Crystal record: Fr6H2Br3F (Cm)

This crystal was built from Fr3HCl2 (P-3m1; itself a constructed crystal) by replacing Cl by F, then replacing 75% of the F by Br in an ordered pattern.

Method
HSE06: hybrid DFT, gave the structure
r2SCAN: meta-GGA DFT, relaxed for itself
DD-r2SCANH+SOC: dielectric-dependent hybrid DFT, at the HSE06 geometry

Computing times, on virtual CPUs of a shared AMD EPYC server
Method | k-points | One run
HSE06 | 6×6×6 | 3.5 min on 16 CPUs
r2SCAN | 6×6×6 | 4.5 min on 2 CPUs
DD-r2SCANH+SOC | 3×3×3 | 5.9 min on 16 CPUs
One run is the wall time to compute the 12-atom cell from scratch, at fixed geometry with those k-points, plus any analysis of its bands, orbitals and charges, which differs between methods. One run of DD-r2SCANH+SOC leaves out the run for its permittivity.

The formation energy's elemental references include the Br2 molecule. DD-r2SCANH is a dielectric-dependent global hybrid on r2SCAN, whose share of exact exchange is 1/ε∞. By the cell's electronic permittivity in r2SCAN, 1/ε∞ is 37.5%.

Structure
The crystal is monoclinic (Cm). Its primitive cell in extended XYZ format, in Å:
12
Lattice="-4.9022 0 0 0 8.7328 -0.0195 2.4511 -4.3396 -12.0453" pbc="T T T"
H -2.451 4.46 -6.154
H 0 -0.273 -6.112
Br -2.451 7.31 -1.902
Br 0 2.81 -2.21
Br -2.451 1.511 -9.839
F 0 -2.904 -9.875
Fr -2.451 -4.106 -11.699
Fr 0 -0.204 -11.904
Fr -2.451 -1.587 -7.993
Fr 0 3.467 -7.985
Fr 0 5.857 -4.225
Fr -2.451 1.312 -4.526

Properties
Band gap (eV): HSE06 gives 3.41, r2SCAN gives 2.93, DD-r2SCANH+SOC gives 5.02
Formation energy (eV/atom): HSE06 gives −1.378, r2SCAN gives −1.513
Volume per atom (Å³): HSE06 gives 43.01, r2SCAN gives 41.92
Harmonic-mean electron mass (m_e): HSE06 gives 0.426, r2SCAN gives 0.430

In HSE06 the gap is indirect.

Stability
At 0 K, the machine-learned potential PET-MAD-S 1.6 finds no imaginary vibration in a supercell of 48 atoms. Its HSE06 energy of mixing from Fr3HF2 and Fr3HBr2 in the P-3m1 structure is +22 meV/atom.